Relaxed point defects in Mg2C (Fm-3m)

Each is one defect in a periodic cell, named by the atoms that it adds and removes. Nearby atoms may have rearranged, and its site needn't be the most stable one. Unless it was free, the lattice is the bulk crystal's, which may come from another functional.

One interstitial Ni atom (C20Mg40Ni), loosely relaxed in r2SCAN:
61
Lattice="-2.7109 5.4218 8.1328 8.1328 5.4218 2.7109 -8.1328 5.4218 -2.7109" pbc="T T T"
Mg -6.785 6.779 -1.381
Mg -4.072 4.061 -1.325
Mg -4.075 6.774 -1.35
C -2.71 2.709 0
C -5.417 5.429 0.001
C -2.711 8.133 0
C -0.004 10.834 -0.002
Mg -1.351 4.065 1.322
Mg 1.348 4.064 1.326
Mg -6.729 6.757 1.313
Mg -1.345 6.778 1.349
Mg -4.061 4.066 1.365
Mg 4.056 4.067 1.36
Mg -4.034 6.779 1.359
Mg 1.365 6.778 1.383
Mg 4.06 6.779 1.384
Mg -4.034 9.484 1.36
Mg -1.344 9.49 1.35
Mg 1.365 9.484 1.379
C 0.002 2.711 2.653
C -2.71 5.413 2.705
C 2.717 5.413 2.714
Ni -8.129 8.135 2.685
C -5.359 8.131 2.711
C -0.003 8.129 2.727
C -2.709 10.851 2.705
Mg -1.401 4.079 4.016
Mg 1.405 4.085 4.023
Mg 6.782 6.782 4.037
Mg -1.398 12.176 4.022
Mg -4.041 6.781 4.057
Mg -1.35 6.775 4.059
Mg 1.364 6.781 4.074
Mg 4.071 6.776 4.077
Mg -9.531 9.504 4.1
Mg -6.742 9.503 4.108
Mg -4.043 9.486 4.056
Mg -1.351 9.478 4.055
Mg 1.363 9.482 4.07
Mg -4.095 12.203 4.074
C -0.002 5.39 5.421
C -2.695 8.133 5.423
C 2.693 8.133 5.42
C -5.426 10.834 5.426
C 0.001 10.874 5.42
C -2.776 13.554 5.419
Mg -4.071 6.774 6.768
Mg -1.366 6.782 6.772
Mg 1.348 6.782 6.787
Mg -4.073 9.487 6.765
Mg -1.365 9.487 6.769
Mg 1.347 9.488 6.785
Mg 4.037 9.486 6.787
Mg -4.095 12.201 6.773
Mg -1.395 12.189 6.815
Mg 1.393 12.188 6.821
C 0.002 8.133 8.116
C -2.714 10.853 8.128
C 2.708 10.852 8.137
C -0.002 13.554 8.201
Mg 4.038 9.484 9.483

One interstitial Ni atom (C20Mg40Ni, charge -2), relaxed in r2SCAN:
61
Lattice="-2.7109 5.4218 8.1328 8.1328 5.4218 2.7109 -8.1328 5.4218 -2.7109" pbc="T T T"
Mg -6.787 6.783 -1.379
Mg -4.069 6.778 -1.356
Mg -4.075 4.055 -1.331
C -2.709 2.71 0.001
C -5.414 5.45 -0.001
C -0.006 5.45 -0.002
C -2.709 8.132 0
C -0.005 10.813 0
Mg -1.347 4.058 1.329
Mg 1.345 4.059 1.332
Mg -6.744 6.742 1.33
Mg -4.067 4.063 1.359
Mg 4.063 4.063 1.355
Mg -4.039 6.786 1.363
Mg -1.349 6.781 1.354
Mg 1.368 6.784 1.379
Mg 4.058 6.786 1.379
Mg -4.039 9.477 1.363
Mg -1.349 9.487 1.356
Mg 1.368 9.48 1.376
C 0.002 2.711 2.649
C -2.712 5.393 2.704
C 2.719 5.392 2.711
Ni -8.13 8.131 2.678
C -5.354 8.132 2.712
C -0.008 8.132 2.715
C -2.712 10.871 2.703
Mg -1.382 4.098 4.034
Mg 1.387 4.104 4.043
Mg 6.786 6.788 4.042
Mg -1.381 12.159 4.039
Mg -4.045 6.785 4.054
Mg -1.352 6.792 4.059
Mg 1.362 6.797 4.071
Mg 4.066 6.779 4.07
Mg -9.512 9.515 4.082
Mg -6.763 9.516 4.09
Mg -4.048 9.482 4.055
Mg -1.354 9.465 4.059
Mg 1.361 9.47 4.07
Mg -4.092 12.207 4.077
C -0.001 5.537 5.421
C -2.708 8.132 5.428
C 2.706 8.133 5.415
C -0.002 10.727 5.422
C -5.424 10.813 5.428
C -2.782 13.554 5.418
Mg -4.067 6.779 6.773
Mg -1.363 6.794 6.772
Mg 1.35 6.795 6.786
Mg -4.068 9.484 6.771
Mg -1.365 9.472 6.773
Mg 1.349 9.472 6.784
Mg 4.039 9.482 6.789
Mg -4.088 12.208 6.769
Mg -1.377 12.172 6.796
Mg 1.373 12.172 6.802
C 0.006 8.132 8.129
C 2.71 10.873 8.138
C -0.002 13.553 8.21
Mg 4.044 9.478 9.48

One interstitial Ni atom (C20Mg40Ni, charge -1, atomic moments summing to 0.3 μB), loosely relaxed in r2SCAN:
61
Lattice="-2.7109 5.4218 8.1328 8.1328 5.4218 2.7109 -8.1328 5.4218 -2.7109" pbc="T T T"
Mg -6.79 6.778 -1.386
Mg -4.069 6.774 -1.356
Mg -4.077 4.061 -1.32
C -2.71 2.71 0
C -5.416 5.446 0.002
C -2.71 8.132 -0.001
Mg -1.345 4.064 1.319
Mg 1.343 4.064 1.322
Mg -6.738 6.754 1.32
Mg -4.066 4.066 1.358
Mg 4.063 4.067 1.356
Mg -4.03 6.78 1.365
Mg -1.351 6.777 1.353
Mg 1.37 6.778 1.386
Mg 4.056 6.78 1.389
Mg -4.03 9.483 1.365
Mg -1.351 9.49 1.355
Mg 1.369 9.484 1.384
C 0.001 2.712 2.648
C -2.709 5.396 2.704
C 2.717 5.396 2.714
Ni -8.13 8.135 2.69
C -5.357 8.132 2.711
C -0.006 8.13 2.721
C -2.708 10.868 2.704
Mg -1.392 4.087 4.025
Mg 1.396 4.09 4.031
Mg 6.788 6.782 4.032
Mg -1.39 12.174 4.029
Mg -4.037 6.78 4.052
Mg -1.354 6.783 4.056
Mg 1.365 6.788 4.069
Mg 4.066 6.776 4.07
Mg -9.523 9.507 4.095
Mg -6.749 9.507 4.101
Mg -4.038 9.486 4.052
Mg -1.355 9.475 4.054
Mg 1.365 9.477 4.067
Mg -4.099 12.202 4.079
C -0.001 5.446 5.421
C -2.7 8.132 5.426
C 2.699 8.133 5.417
C -5.426 10.816 5.427
C -0.001 10.818 5.42
C -2.779 13.554 5.419
Mg -4.066 6.775 6.774
Mg -1.367 6.787 6.775
Mg 1.352 6.787 6.788
Mg -4.067 9.487 6.772
Mg -1.367 9.48 6.774
Mg 1.351 9.48 6.786
Mg 4.033 9.487 6.792
Mg -4.1 12.202 6.766
Mg -1.389 12.182 6.807
Mg 1.385 12.181 6.812
C 0.005 8.133 8.122
C -2.716 10.869 8.128
C 2.707 10.87 8.137
C -2.716 16.239 8.13
C -0.001 13.553 8.203
Mg 4.033 9.483 9.477

One interstitial Ni atom (C20Mg40Ni, charge +1, atomic moments summing to 1.8 μB), loosely relaxed in r2SCAN:
61
Lattice="-2.7109 5.4218 8.1328 8.1328 5.4218 2.7109 -8.1328 5.4218 -2.7109" pbc="T T T"
Mg -6.783 6.771 -1.386
Mg -4.058 4.074 -1.322
C -2.711 2.711 -0.001
C -5.412 5.432 -0.011
C -0.01 5.432 0.008
C -2.711 8.132 -0.001
C -0.01 10.833 0.009
Mg -1.365 4.075 1.321
Mg 1.35 4.071 1.323
Mg -6.723 6.716 1.296
Mg -4.033 6.769 1.345
Mg -4.033 9.495 1.345
Mg -4.07 4.063 1.354
Mg -1.356 6.781 1.356
Mg 1.36 6.771 1.386
Mg 4.075 6.769 1.388
Mg -1.356 9.486 1.357
Mg 1.361 9.493 1.383
C -2.721 5.411 2.7
C 2.72 5.411 2.701
Ni -8.132 8.132 2.709
C -5.463 8.131 2.71
C 0.009 8.133 2.72
C -2.72 10.854 2.7
C 0 2.711 2.751
Mg -1.415 4.126 4.01
Mg 1.409 4.126 4.006
Mg -1.358 6.797 4.047
Mg 6.768 6.77 4.031
Mg -1.358 9.466 4.046
Mg -1.414 12.137 4.011
Mg -4.036 6.772 4.06
Mg 1.375 6.798 4.063
Mg 4.064 6.78 4.065
Mg -9.543 9.549 4.123
Mg -6.719 9.548 4.12
Mg -4.036 9.494 4.06
Mg 1.374 9.466 4.063
Mg -4.097 12.193 4.07
C -0.001 5.411 5.421
C -2.7 8.132 5.411
C 2.7 8.132 5.43
C -5.413 10.832 5.431
C 0 10.853 5.421
C -2.67 13.555 5.42
Mg -4.064 6.779 6.777
Mg -1.374 6.799 6.779
Mg 1.358 6.798 6.796
Mg -4.064 9.484 6.776
Mg -1.375 9.467 6.779
Mg 1.358 9.466 6.795
Mg 4.036 9.494 6.782
Mg -1.41 12.139 6.836
Mg 1.415 12.138 6.831
Mg -6.777 12.201 6.773
Mg -4.1 12.191 6.785
C -0.009 8.132 8.122
C 2.721 10.853 8.142
C -0.001 13.553 8.091
Mg 1.356 9.485 9.485
Mg 4.033 9.494 9.496

One interstitial Ni atom (C48Mg96Ni, charge +2, atomic moments summing to 1.5 μB), relaxed in r2SCAN:
145
Lattice="5.4218 -10.8437 -5.4218 -5.4218 -5.4218 -10.8437 2.7109 10.8437 -8.1328" pbc="T T T"
C 2.707 -2.711 -21.686
Mg 1.354 -9.487 -20.332
Mg 1.355 -6.778 -20.332
Mg 1.353 -4.082 -20.334
Mg 4.06 -4.071 -20.325
Mg 1.367 -1.386 -20.319
C 2.709 -5.423 -18.975
C -0.003 -2.712 -18.983
C 2.719 -0.009 -18.967
Mg 1.36 -12.183 -17.624
Mg 1.364 -9.478 -17.626
Mg 1.362 -6.772 -17.627
Mg -1.357 -4.064 -17.629
Mg 1.353 -4.065 -17.627
Mg 4.049 -4.064 -17.619
Mg -1.355 -1.358 -17.613
Mg 1.347 -1.359 -17.617
Mg 4.051 -1.359 -17.618
Mg -1.37 1.343 -17.586
Mg 1.364 1.345 -17.589
Mg -1.371 4.079 -17.588
C 0.011 -10.852 -16.275
C 2.713 -8.126 -16.254
C 0.007 -5.41 -16.279
C -2.708 -2.71 -16.258
C 2.699 -2.71 -16.267
C -0.004 0.01 -16.264
C 5.42 -0.005 -16.265
C -2.707 2.712 -16.264
C 2.705 2.709 -16.264
C -0.003 5.419 -16.264
Mg -1.29 -9.55 -14.976
Mg -1.292 -6.711 -14.977
Mg -1.343 -12.229 -14.921
Mg 1.363 -12.201 -14.911
Mg 1.388 -9.498 -14.922
Mg 1.386 -6.762 -14.923
Mg 4.079 -6.777 -14.903
Mg 1.353 -4.058 -14.916
Mg 4.053 -4.066 -14.917
Mg -1.345 -4.033 -14.925
Mg 4.047 -1.361 -14.914
Mg -1.363 -1.335 -14.904
Mg 1.348 -1.35 -14.911
Mg 6.745 -1.346 -14.899
Mg 4.057 1.347 -14.904
Mg -1.356 1.367 -14.889
Mg 1.348 1.357 -14.892
Mg -1.358 4.067 -14.891
Mg 1.35 4.063 -14.894
C -2.711 -10.79 -13.555
C 2.712 -10.838 -13.555
Ni -2.711 -8.133 -13.556
C -0.054 -8.131 -13.556
C -2.712 -5.475 -13.555
C 2.709 -5.428 -13.558
C -0.011 -2.707 -13.558
C 5.42 -2.717 -13.566
C -2.712 0.012 -13.551
C 2.706 -0.002 -13.556
C 2.702 5.411 -13.563
C 0 8.131 -13.55
C 8.121 0.008 -13.545
C 0 2.715 -13.54
C 5.419 2.71 -13.55
Mg 1.359 -12.204 -12.199
Mg 1.386 -9.498 -12.187
Mg 4.081 -9.484 -12.202
Mg 1.385 -6.763 -12.188
Mg 4.082 -6.779 -12.201
Mg 1.36 -4.059 -12.21
Mg 4.065 -4.073 -12.207
Mg -4.08 -4.035 -12.187
Mg -1.343 -4.032 -12.189
Mg 1.353 -1.351 -12.205
Mg 4.06 -1.363 -12.21
Mg 6.767 -1.364 -12.195
Mg -1.355 -1.335 -12.202
Mg 4.065 1.336 -12.197
Mg 6.772 1.34 -12.196
Mg -1.35 1.363 -12.189
Mg 1.357 1.352 -12.193
Mg 4.054 4.032 -12.209
Mg -1.354 4.073 -12.192
Mg 1.351 4.06 -12.188
Mg 1.325 6.763 -12.21
Mg -1.292 -9.552 -12.135
Mg -4.132 -6.715 -12.134
Mg -1.292 -6.71 -12.138
C -2.714 -8.132 -10.894
C 2.711 -2.715 -10.858
C 2.711 -8.131 -10.848
C 0.009 -5.411 -10.836
C 5.423 -5.421 -10.845
C -2.709 -2.709 -10.849
C 0.004 0.003 -10.842
C 5.422 -0.012 -10.847
C 2.721 2.708 -10.84
C 0.001 5.429 -10.84
Mg 1.357 -9.489 -9.483
Mg 4.063 -9.483 -9.489
Mg -1.346 -6.764 -9.457
Mg 1.36 -6.776 -9.485
Mg 4.073 -6.772 -9.495
Mg -4.068 -4.063 -9.482
Mg -1.354 -4.059 -9.486
Mg 1.36 -4.063 -9.505
Mg 4.067 -4.066 -9.508
Mg 1.362 -1.357 -9.507
Mg 4.065 -1.366 -9.509
Mg -1.347 -1.346 -9.494
Mg 4.074 1.336 -9.495
Mg -1.335 1.361 -9.484
Mg 1.363 1.35 -9.487
Mg 4.055 4.034 -9.474
Mg 1.357 4.059 -9.482
Mg 1.325 6.762 -9.475
Mg 4.003 6.713 -9.421
C 5.425 -8.132 -8.135
C 2.714 -5.418 -8.134
C 0.005 -2.709 -8.135
C 5.417 -2.711 -8.135
C 2.714 -0.009 -8.134
C 0.011 2.71 -8.131
C 2.703 5.411 -8.119
Mg 4.058 -9.486 -6.777
Mg 1.353 -6.784 -6.78
Mg 4.067 -6.781 -6.784
Mg -1.361 -4.067 -6.781
Mg 1.345 -4.079 -6.808
Mg 4.081 -4.079 -6.811
Mg -1.357 -1.354 -6.783
Mg 1.346 -1.344 -6.811
Mg 4.081 -1.343 -6.812
Mg 1.362 1.359 -6.781
Mg 1.357 4.065 -6.771
Mg 1.349 6.773 -6.772
C 2.713 -2.711 -5.37
C -0.008 0.009 -5.432
Mg 1.291 -4.133 -4.128
Mg -1.387 -1.345 -4.079
Mg 1.292 -1.292 -4.132
Mg 1.343 1.387 -4.079
Mg 1.358 4.082 -4.064
C 0.054 -2.713 -2.711

One interstitial Co atom (C20CoMg40, charge +3, atomic moments summing to 1.8 μB), relaxed in r2SCAN:
61
Lattice="-2.7109 5.4218 8.1328 8.1328 5.4218 2.7109 -8.1328 5.4218 -2.7109" pbc="T T T"
Mg -6.781 6.771 -1.38
Mg -4.078 6.771 -1.351
Mg -4.048 4.071 -1.323
C -0.01 0.012 0.009
C -2.711 2.711 -0.001
C -5.412 5.408 -0.012
C -0.008 5.409 0.01
C -2.711 8.131 -0.001
Mg -1.373 4.073 1.322
Mg 1.35 4.072 1.33
Mg -6.709 6.727 1.287
Mg -4.036 6.768 1.345
Mg -1.346 6.773 1.349
Mg -4.038 9.496 1.343
Mg -1.345 9.494 1.349
Mg -4.061 4.063 1.361
Mg 4.057 4.071 1.361
Mg 1.36 6.77 1.38
Mg 4.084 6.771 1.387
Mg 1.36 9.492 1.377
C -2.718 5.435 2.698
C 2.719 5.434 2.699
Co -8.133 8.132 2.709
C -5.462 8.133 2.71
C 0.014 8.134 2.738
C -2.717 10.829 2.697
C 0.002 2.708 2.761
Mg -1.431 4.111 3.995
Mg 1.425 4.113 3.995
Mg -1.361 6.787 4.04
Mg 6.758 6.773 4.032
Mg -1.362 9.473 4.041
Mg -1.429 12.15 3.997
Mg -4.04 6.767 4.061
Mg 1.384 6.787 4.063
Mg 4.073 6.781 4.07
Mg -9.556 9.538 4.132
Mg -6.704 9.536 4.134
Mg -4.039 9.497 4.062
Mg 1.386 9.474 4.062
Mg -4.094 12.19 4.069
C -0.002 5.292 5.421
C -2.683 8.13 5.405
C 2.683 8.132 5.436
C -5.416 10.857 5.433
C 0.002 10.972 5.42
C -2.671 13.554 5.42
Mg -4.073 6.778 6.771
Mg -1.386 6.791 6.78
Mg 1.36 6.792 6.801
Mg -4.072 9.483 6.771
Mg -1.385 9.478 6.777
Mg 1.361 9.476 6.801
Mg 4.039 9.498 6.78
Mg -4.094 12.19 6.788
Mg -1.426 12.153 6.845
Mg 1.431 12.152 6.845
C -0.015 8.132 8.104
C 2.717 10.829 8.144
C -0.002 13.554 8.08
Mg 4.036 9.495 9.497

One interstitial Co atom (C20CoMg40, charge -1, atomic moments summing to 1.9 μB), relaxed in r2SCAN:
61
Lattice="-2.7109 5.4218 8.1328 8.1328 5.4218 2.7109 -8.1328 5.4218 -2.7109" pbc="T T T"
Mg -6.79 6.777 -1.387
Mg -4.069 4.065 -1.324
C -2.711 2.71 -0.001
C -5.41 5.444 -0.011
C -0.012 5.443 0.007
C -2.711 8.132 -0.001
C -0.013 10.821 0.009
Mg -1.353 4.066 1.322
Mg 1.343 4.065 1.322
Mg -6.727 6.72 1.302
Mg -4.072 4.063 1.355
Mg -4.035 6.778 1.357
Mg -1.355 6.781 1.359
Mg 1.368 6.777 1.386
Mg 4.063 6.777 1.386
Mg -4.035 9.486 1.357
Mg -1.355 9.486 1.361
Mg 1.368 9.487 1.384
C 0.001 2.711 2.718
C -2.72 5.398 2.697
C 2.723 5.399 2.701
Co -8.133 8.132 2.709
C -5.431 8.132 2.711
C 0.005 8.132 2.719
C -2.72 10.866 2.697
Mg -1.407 4.121 4.013
Mg 1.406 4.122 4.013
Mg -1.355 6.791 4.05
Mg 6.78 6.78 4.034
Mg -1.355 9.469 4.048
Mg -1.407 12.142 4.015
Mg -4.035 6.778 4.051
Mg 1.371 6.794 4.066
Mg 4.06 6.78 4.066
Mg -9.54 9.545 4.117
Mg -6.725 9.543 4.116
Mg -4.036 9.487 4.053
Mg 1.37 9.471 4.065
Mg -4.097 12.201 4.077
C 0 5.437 5.421
C -2.701 8.131 5.415
C 2.701 8.133 5.425
C -5.412 10.82 5.434
C -0.001 10.827 5.421
C -2.703 13.555 5.419
Mg -4.061 6.779 6.776
Mg -1.371 6.795 6.776
Mg 1.356 6.794 6.793
Mg -4.061 9.483 6.775
Mg -1.372 9.471 6.776
Mg 1.355 9.472 6.791
Mg 4.035 9.488 6.79
Mg -1.406 12.144 6.829
Mg 1.407 12.143 6.828
Mg -6.777 12.201 6.77
Mg -4.098 12.2 6.774
C -0.005 8.132 8.122
C 2.72 10.866 8.144
C -0.001 13.553 8.124
Mg 1.355 9.485 9.482
Mg 4.035 9.486 9.485

One interstitial Co atom (C20CoMg40, atomic moments summing to 1.7 μB), relaxed in r2SCAN:
61
Lattice="-2.7109 5.4218 8.1328 8.1328 5.4218 2.7109 -8.1328 5.4218 -2.7109" pbc="T T T"
Mg -6.787 6.775 -1.383
Mg -4.065 4.067 -1.327
C -2.711 2.71 -0.001
C -5.411 5.432 -0.011
C -0.011 5.432 0.008
C -2.711 8.133 -0.001
C -0.012 10.833 0.009
Mg -1.358 4.069 1.325
Mg 1.346 4.066 1.325
Mg -6.723 6.722 1.298
Mg -4.069 4.064 1.357
Mg -4.037 6.775 1.353
Mg -1.353 6.78 1.357
Mg 1.365 6.775 1.383
Mg 4.067 6.774 1.383
Mg -4.038 9.489 1.352
Mg -1.353 9.488 1.357
Mg 1.365 9.488 1.38
C 0 2.711 2.725
C -2.721 5.411 2.698
C 2.722 5.411 2.701
Co -8.133 8.132 2.709
C -5.437 8.132 2.71
C 0.007 8.131 2.72
C -2.72 10.854 2.698
Mg -1.412 4.118 4.009
Mg 1.41 4.119 4.008
Mg 6.775 6.777 4.037
Mg -1.355 9.471 4.049
Mg -1.411 12.143 4.012
Mg -4.038 6.777 4.055
Mg -1.355 6.788 4.051
Mg 1.371 6.79 4.067
Mg 4.063 6.778 4.068
Mg -9.543 9.543 4.12
Mg -6.721 9.542 4.119
Mg -4.039 9.489 4.056
Mg 1.37 9.473 4.065
Mg -4.094 12.199 4.075
C -0.001 5.402 5.421
C -2.701 8.132 5.414
C 2.7 8.132 5.428
C -5.412 10.832 5.432
C 0 10.863 5.421
C -2.696 13.554 5.42
Mg -4.064 6.778 6.774
Mg -1.371 6.792 6.776
Mg 1.355 6.792 6.792
Mg -4.064 9.485 6.773
Mg -1.371 9.475 6.775
Mg 1.354 9.474 6.791
Mg 4.038 9.489 6.787
Mg -1.41 12.146 6.834
Mg 1.412 12.146 6.832
Mg -6.779 12.199 6.773
Mg -4.095 12.196 6.779
C -0.007 8.133 8.121
C 2.721 10.854 8.143
C -0.001 13.554 8.117
Mg 1.353 9.486 9.484
Mg 4.038 9.488 9.489

One interstitial Co atom (C20CoMg40, charge +2, atomic moments summing to 1.2 μB), relaxed in r2SCAN:
61
Lattice="-2.7109 5.4218 8.1328 8.1328 5.4218 2.7109 -8.1328 5.4218 -2.7109" pbc="T T T"
Mg -6.781 6.769 -1.377
Mg -4.072 6.776 -1.351
Mg -4.055 4.074 -1.328
C -2.711 2.711 -0.001
C -5.412 5.41 -0.011
C -0.009 5.411 0.008
C -2.711 8.131 -0.001
Mg -1.367 4.076 1.325
Mg 1.35 4.073 1.332
Mg -6.711 6.727 1.288
Mg -4.039 6.769 1.343
Mg -1.351 6.779 1.349
Mg -4.038 9.497 1.341
Mg -1.351 9.489 1.348
Mg -4.061 4.066 1.359
Mg 4.062 4.065 1.361
Mg 1.359 6.769 1.377
Mg 4.078 6.768 1.383
Mg 1.36 9.494 1.373
C -2.721 5.433 2.7
C 2.719 5.432 2.7
C 8.122 5.433 2.72
Co -8.133 8.132 2.709
C -5.468 8.133 2.713
C 0.013 8.134 2.736
C -2.721 10.832 2.7
C 0.002 2.71 2.753
Mg -1.422 4.113 3.997
Mg 1.422 4.113 3.996
Mg -1.362 6.785 4.04
Mg 6.765 6.77 4.036
Mg -1.363 9.476 4.039
Mg -1.422 12.149 3.999
Mg -4.046 6.77 4.061
Mg 1.38 6.786 4.06
Mg 4.072 6.778 4.07
Mg -9.555 9.538 4.131
Mg -6.711 9.536 4.133
Mg -4.046 9.496 4.061
Mg 1.381 9.476 4.058
Mg -4.087 12.192 4.07
C -0.002 5.304 5.422
C -2.685 8.131 5.407
C 2.685 8.132 5.434
C -5.412 10.854 5.431
C 0.002 10.96 5.42
C -2.665 13.555 5.418
Mg -4.072 6.776 6.772
Mg -1.381 6.789 6.784
Mg 1.362 6.788 6.803
Mg -4.072 9.485 6.771
Mg -1.38 9.479 6.781
Mg 1.362 9.477 6.801
Mg 4.045 9.496 6.78
Mg -4.094 12.189 6.789
Mg -1.423 12.153 6.844
Mg 1.423 12.15 6.844
C -0.013 8.132 8.106
C 2.721 10.831 8.142
C -0.003 13.554 8.088
Mg 4.038 9.494 9.499

One interstitial Co atom (C48CoMg96, charge +1, atomic moments summing to 1.9 μB), relaxed in r2SCAN:
145
Lattice="5.4218 -10.8437 -5.4218 -5.4218 -5.4218 -10.8437 2.7109 10.8437 -8.1328" pbc="T T T"
C 2.71 -2.714 -21.689
Mg 1.356 -9.488 -20.331
Mg 1.354 -6.777 -20.333
Mg 1.356 -4.078 -20.333
Mg 4.064 -4.069 -20.329
Mg 1.359 -1.379 -20.33
C 2.709 -5.422 -18.975
C 0 -2.714 -18.979
C 5.418 -2.709 -18.976
C 2.719 -0.012 -18.965
Mg 1.358 -12.188 -17.622
Mg 1.361 -9.483 -17.626
Mg 1.358 -6.773 -17.624
Mg -1.355 -4.065 -17.626
Mg 1.354 -4.064 -17.624
Mg 4.057 -4.068 -17.622
Mg -1.356 -1.357 -17.617
Mg 1.351 -1.358 -17.616
Mg 4.056 -1.357 -17.619
Mg -1.36 1.352 -17.594
Mg 1.358 1.354 -17.596
Mg -1.359 4.07 -17.595
C 0.013 -10.851 -16.278
C 2.715 -8.131 -16.263
C 0.009 -5.41 -16.278
C 2.707 -2.711 -16.267
C -0.003 0.004 -16.261
C 5.418 -0.001 -16.267
C -2.71 2.711 -16.261
C 2.709 2.712 -16.262
Mg -1.296 -9.546 -14.97
Mg -1.298 -6.718 -14.971
Mg -1.352 -12.221 -14.914
Mg 1.359 -12.198 -14.912
Mg 1.381 -9.49 -14.913
Mg 1.38 -6.773 -14.915
Mg 4.074 -6.776 -14.907
Mg 1.354 -4.061 -14.917
Mg 4.058 -4.067 -14.914
Mg -1.355 -4.04 -14.914
Mg 1.351 -1.354 -14.912
Mg 4.053 -1.357 -14.913
Mg 6.751 -1.354 -14.908
Mg -1.359 -1.344 -14.908
Mg -1.358 1.361 -14.896
Mg 1.354 1.354 -14.898
Mg 4.061 1.351 -14.907
Mg -1.358 4.071 -14.898
Mg 1.352 4.065 -14.899
C -2.711 -10.815 -13.555
C 2.714 -10.843 -13.554
Co -2.711 -8.133 -13.556
C -0.026 -8.131 -13.555
C -2.711 -5.45 -13.555
C 2.711 -5.422 -13.557
C -0.003 -2.708 -13.557
C 5.417 -2.713 -13.558
C -2.709 0.004 -13.552
C 2.707 -0.004 -13.554
C -0.002 2.712 -13.551
C 5.422 2.707 -13.554
C 2.698 5.41 -13.562
C 8.119 0.007 -13.543
Mg 1.355 -12.202 -12.199
Mg 1.378 -9.491 -12.196
Mg 4.076 -9.486 -12.201
Mg 1.38 -6.774 -12.197
Mg 4.076 -6.775 -12.199
Mg 1.361 -4.06 -12.203
Mg 4.065 -4.068 -12.203
Mg -4.071 -4.044 -12.195
Mg -1.354 -4.041 -12.197
Mg 1.354 -1.355 -12.203
Mg 4.062 -1.361 -12.204
Mg 6.771 -1.361 -12.194
Mg -1.353 -1.343 -12.199
Mg 4.063 1.343 -12.2
Mg 6.774 1.345 -12.198
Mg -1.352 1.361 -12.195
Mg 1.356 1.355 -12.197
Mg 4.065 4.041 -12.202
Mg -1.354 4.069 -12.196
Mg 1.351 4.061 -12.195
Mg 1.33 6.774 -12.202
Mg -1.297 -9.546 -12.141
Mg -4.125 -6.719 -12.141
Mg -1.298 -6.718 -12.142
C -2.712 -8.133 -10.868
C 2.714 -8.134 -10.845
C 0.012 -5.409 -10.837
C 5.424 -5.421 -10.846
C -2.711 -2.707 -10.845
C 2.712 -2.712 -10.848
C 0.003 0.004 -10.845
C 5.42 -0.004 -10.846
C 2.714 2.708 -10.842
C -0.001 5.422 -10.842
Mg 1.354 -9.49 -9.485
Mg 4.067 -9.485 -9.489
Mg -1.352 -6.772 -9.467
Mg 1.358 -6.777 -9.489
Mg 4.069 -6.774 -9.492
Mg -4.068 -4.067 -9.485
Mg -1.354 -4.062 -9.49
Mg 1.358 -4.065 -9.5
Mg 4.068 -4.071 -9.501
Mg -1.35 -1.35 -9.492
Mg 1.356 -1.354 -9.502
Mg 4.068 -1.361 -9.502
Mg 4.07 1.344 -9.491
Mg -1.342 1.357 -9.486
Mg 1.36 1.355 -9.487
Mg 4.066 4.041 -9.484
Mg 1.356 4.061 -9.481
Mg 1.33 6.773 -9.484
Mg 4.009 6.719 -9.427
C 5.423 -8.129 -8.132
C -2.71 -5.422 -8.13
C 2.71 -5.422 -8.136
C 0.002 -2.712 -8.137
C 5.421 -2.711 -8.138
C 2.713 -0.004 -8.137
C 0.003 2.712 -8.132
C 2.701 5.41 -8.12
Mg 4.062 -9.489 -6.776
Mg 1.353 -6.781 -6.776
Mg 4.067 -6.777 -6.78
Mg -1.359 -4.067 -6.777
Mg 1.352 -4.071 -6.799
Mg 4.069 -4.07 -6.804
Mg -1.353 -1.354 -6.781
Mg 1.353 -1.353 -6.804
Mg 4.071 -1.352 -6.804
Mg 1.359 1.358 -6.783
Mg 1.356 4.065 -6.775
Mg 1.353 6.774 -6.774
C 2.712 -2.711 -5.398
C -0.008 0.013 -5.434
C 2.711 2.714 -5.42
Mg 1.297 -4.126 -4.124
Mg -1.379 -1.352 -4.07
Mg 1.297 -1.298 -4.126
Mg 1.352 1.38 -4.068
Mg 1.356 4.078 -4.065
C 0.025 -2.712 -2.711

One interstitial Fe atom (C20FeMg40, charge +2, atomic moments summing to 3.6 μB), relaxed in r2SCAN:
61
Lattice="-2.7109 5.4218 8.1328 8.1328 5.4218 2.7109 -8.1328 5.4218 -2.7109" pbc="T T T"
Mg -6.784 6.775 -1.394
Mg -4.08 6.779 -1.353
Mg -4.053 4.07 -1.317
C -0.015 0.017 0.01
C -2.711 2.711 -0.002
C -5.407 5.404 -0.013
C -0.015 5.403 0.013
C -2.711 8.132 -0.001
Mg -1.37 4.069 1.316
Mg 1.349 4.068 1.315
Mg -6.687 6.719 1.259
Mg -4.03 6.774 1.34
Mg -4.029 9.491 1.337
Mg -4.064 4.064 1.366
Mg 4.054 4.064 1.358
Mg -1.343 6.78 1.351
Mg 1.361 6.774 1.394
Mg 4.08 6.774 1.392
Mg -1.342 9.486 1.35
Mg 1.363 9.489 1.391
C -2.724 5.438 2.693
C 2.725 5.44 2.696
Fe -8.133 8.132 2.71
C -5.467 8.135 2.71
C 0.014 8.132 2.733
C -2.723 10.825 2.691
C -0.001 2.709 2.754
Mg -1.45 4.122 3.973
Mg 1.449 4.125 3.97
Mg -1.347 6.786 4.047
Mg 6.763 6.774 4.026
Mg -1.347 9.472 4.045
Mg -1.452 12.135 3.973
Mg -4.029 6.773 4.057
Mg 1.375 6.791 4.075
Mg 4.069 6.779 4.077
Mg -4.027 9.493 4.058
Mg 1.376 9.474 4.075
Mg -4.106 12.195 4.072
Mg -9.579 9.546 4.16
Mg -6.681 9.55 4.158
C 0.002 5.291 5.422
C -2.691 8.131 5.405
C 2.691 8.132 5.437
C -5.409 10.861 5.439
C -0.002 10.974 5.42
C -2.666 13.552 5.42
Mg -4.07 6.777 6.764
Mg -1.376 6.791 6.767
Mg 1.347 6.792 6.797
Mg -4.069 9.484 6.764
Mg -1.376 9.474 6.766
Mg 1.347 9.477 6.795
Mg 4.028 9.492 6.785
Mg -4.103 12.195 6.793
Mg -1.449 12.14 6.871
Mg 1.45 12.142 6.868
C -0.015 8.133 8.109
C 2.723 10.826 8.149
C 0.001 13.555 8.088
Mg 4.03 9.489 9.502
